Relaxed structures: F-43m BN(110) on Pa-3 SrN2O6(110)

9 cells of BN(110) on 1 of SrN2O6(110), with [1-1-4] along [001]; the film is strained by +0.3% and +0.3% in the plane and +0.1% along its normal. The learned potential PET-MAD placed the film on the substrate, for up to three pairs of terminations. DFT then relaxed up to 6 Å on each side of the interface, with the rest of the substrate held and the rest of the film rigid, and the same atoms of each slab alone.

The strained slab of F-43m BN(110) alone (99 B and 99 N atoms), relaxed in r2SCAN+rVV10:
198
Lattice="7.684 0 0 0 10.8668 0 0 0 25.92" pbc="T T F"
N 7.231 -0.001 6.598
N 3.819 1.206 6.597
N 0.402 2.413 6.597
N 4.67 3.621 6.597
N 1.255 4.828 6.594
N 5.526 6.036 6.596
N 2.11 7.242 6.596
N 6.378 8.451 6.594
N 2.963 9.658 6.596
B 0.598 0.986 6.807
B 4.867 2.194 6.806
B 1.452 3.4 6.806
B 5.722 4.608 6.804
B 2.307 5.814 6.804
B 6.576 7.023 6.805
B 3.159 8.23 6.805
B 7.428 9.438 6.805
B 4.014 10.645 6.806
B 6.311 0.322 7.809
N 1.642 0.616 7.834
B 2.897 1.532 7.806
N 5.912 1.821 7.831
B 7.166 2.738 7.807
N 2.498 3.033 7.832
B 3.752 3.947 7.808
N 6.764 4.239 7.833
B 0.336 5.153 7.806
N 3.349 5.447 7.833
B 4.606 6.36 7.806
N 7.62 6.653 7.832
B 1.19 7.568 7.806
N 4.204 7.861 7.833
B 5.46 8.776 7.805
N 0.79 9.068 7.831
B 2.045 9.983 7.808
N 5.058 10.275 7.834
N 7.171 0.018 9.143
N 3.755 1.23 9.142
N 0.338 2.436 9.143
N 4.607 3.642 9.143
N 1.193 4.849 9.142
N 5.464 6.058 9.143
N 2.047 7.262 9.142
N 6.316 8.474 9.142
N 2.901 9.679 9.144
B 0.761 0.928 9.154
B 5.033 2.135 9.151
B 1.616 3.341 9.152
B 5.884 4.548 9.153
B 2.471 5.754 9.153
B 6.741 6.966 9.153
B 3.324 8.172 9.154
B 7.595 9.377 9.152
B 4.177 10.588 9.153
B 6.32 0.321 10.411
N 1.624 0.622 10.411
B 2.905 1.528 10.411
N 5.893 1.83 10.411
B 7.173 2.735 10.411
N 2.478 3.037 10.411
B 3.758 3.943 10.411
N 6.747 4.245 10.411
B 0.343 5.15 10.411
N 3.331 5.452 10.411
B 4.612 6.358 10.411
N 7.6 6.66 10.411
B 1.197 7.565 10.411
N 4.185 7.867 10.411
B 5.466 8.773 10.411
N 0.77 9.074 10.411
B 2.051 9.98 10.411
N 5.039 10.282 10.411
N 7.173 0.019 11.688
B 0.77 0.924 11.688
N 3.758 1.226 11.688
B 5.039 2.132 11.688
N 0.343 2.433 11.688
B 1.624 3.339 11.688
N 4.612 3.641 11.688
B 5.893 4.546 11.688
N 1.197 4.848 11.688
B 2.478 5.754 11.688
N 5.466 6.056 11.688
B 6.747 6.961 11.688
N 2.051 7.263 11.688
B 3.331 8.169 11.688
N 6.32 8.471 11.688
B 7.6 9.376 11.688
N 2.905 9.678 11.688
B 4.185 10.584 11.688
B 6.32 0.321 12.966
N 1.624 0.622 12.966
B 2.905 1.528 12.966
N 5.893 1.83 12.966
B 7.173 2.735 12.966
N 2.478 3.037 12.966
B 3.758 3.943 12.966
N 6.747 4.245 12.966
B 0.343 5.15 12.966
N 3.331 5.452 12.966
B 4.612 6.358 12.966
N 7.6 6.66 12.966
B 1.197 7.565 12.966
N 4.185 7.867 12.966
B 5.466 8.773 12.966
N 0.77 9.074 12.966
B 2.051 9.98 12.966
N 5.039 10.282 12.966
N 7.173 0.019 14.244
B 0.77 0.924 14.244
N 3.758 1.226 14.244
B 5.039 2.132 14.244
N 0.343 2.433 14.244
B 1.624 3.339 14.244
N 4.612 3.641 14.244
B 5.893 4.546 14.244
N 1.197 4.848 14.244
B 2.478 5.754 14.244
N 5.466 6.056 14.244
B 6.747 6.961 14.244
N 2.051 7.263 14.244
B 3.331 8.169 14.244
N 6.32 8.471 14.244
B 7.6 9.376 14.244
N 2.905 9.678 14.244
B 4.185 10.584 14.244
B 6.32 0.321 15.522
N 1.624 0.622 15.522
B 2.905 1.528 15.522
N 5.893 1.83 15.522
B 7.173 2.735 15.522
N 2.478 3.037 15.522
B 3.758 3.943 15.522
N 6.747 4.245 15.522
B 0.343 5.15 15.522
N 3.331 5.452 15.522
B 4.612 6.358 15.522
N 7.6 6.66 15.522
B 1.197 7.565 15.522
N 4.185 7.867 15.522
B 5.466 8.773 15.522
N 0.77 9.074 15.522
B 2.051 9.98 15.522
N 5.039 10.282 15.522
N 7.172 0.019 16.789
B 0.766 0.926 16.772
N 3.757 1.227 16.789
B 5.035 2.134 16.772
N 0.342 2.434 16.789
B 1.62 3.341 16.772
N 4.611 3.642 16.789
B 5.888 4.549 16.772
N 1.195 4.849 16.789
B 2.473 5.756 16.772
N 5.464 6.057 16.789
B 6.742 6.963 16.772
N 2.049 7.264 16.789
B 3.327 8.171 16.772
N 6.318 8.471 16.789
B 7.596 9.378 16.772
N 2.903 9.679 16.789
B 4.181 10.586 16.772
B 6.315 0.323 18.114
N 1.644 0.616 18.098
B 2.9 1.53 18.114
N 5.913 1.823 18.098
B 7.168 2.738 18.114
N 2.498 3.031 18.098
B 3.753 3.945 18.114
N 6.766 4.238 18.098
B 0.338 5.153 18.114
N 3.351 5.446 18.098
B 4.607 6.36 18.114
N 7.62 6.653 18.098
B 1.192 7.568 18.114
N 4.205 7.861 18.098
B 5.461 8.775 18.114
N 0.79 9.068 18.098
B 2.046 9.982 18.114
N 5.059 10.275 18.098
B 0.589 0.99 19.115
B 4.858 2.197 19.115
B 1.443 3.404 19.115
B 5.712 4.612 19.115
B 2.297 5.819 19.115
B 6.566 7.027 19.115
B 3.15 8.234 19.115
B 7.419 9.441 19.115
B 4.004 10.649 19.115
N 7.229 0.001 19.334
N 3.814 1.208 19.334
N 0.399 2.416 19.334
N 4.667 3.623 19.334
N 1.252 4.831 19.334
N 5.521 6.038 19.334
N 2.106 7.246 19.334
N 6.375 8.453 19.334
N 2.96 9.66 19.334
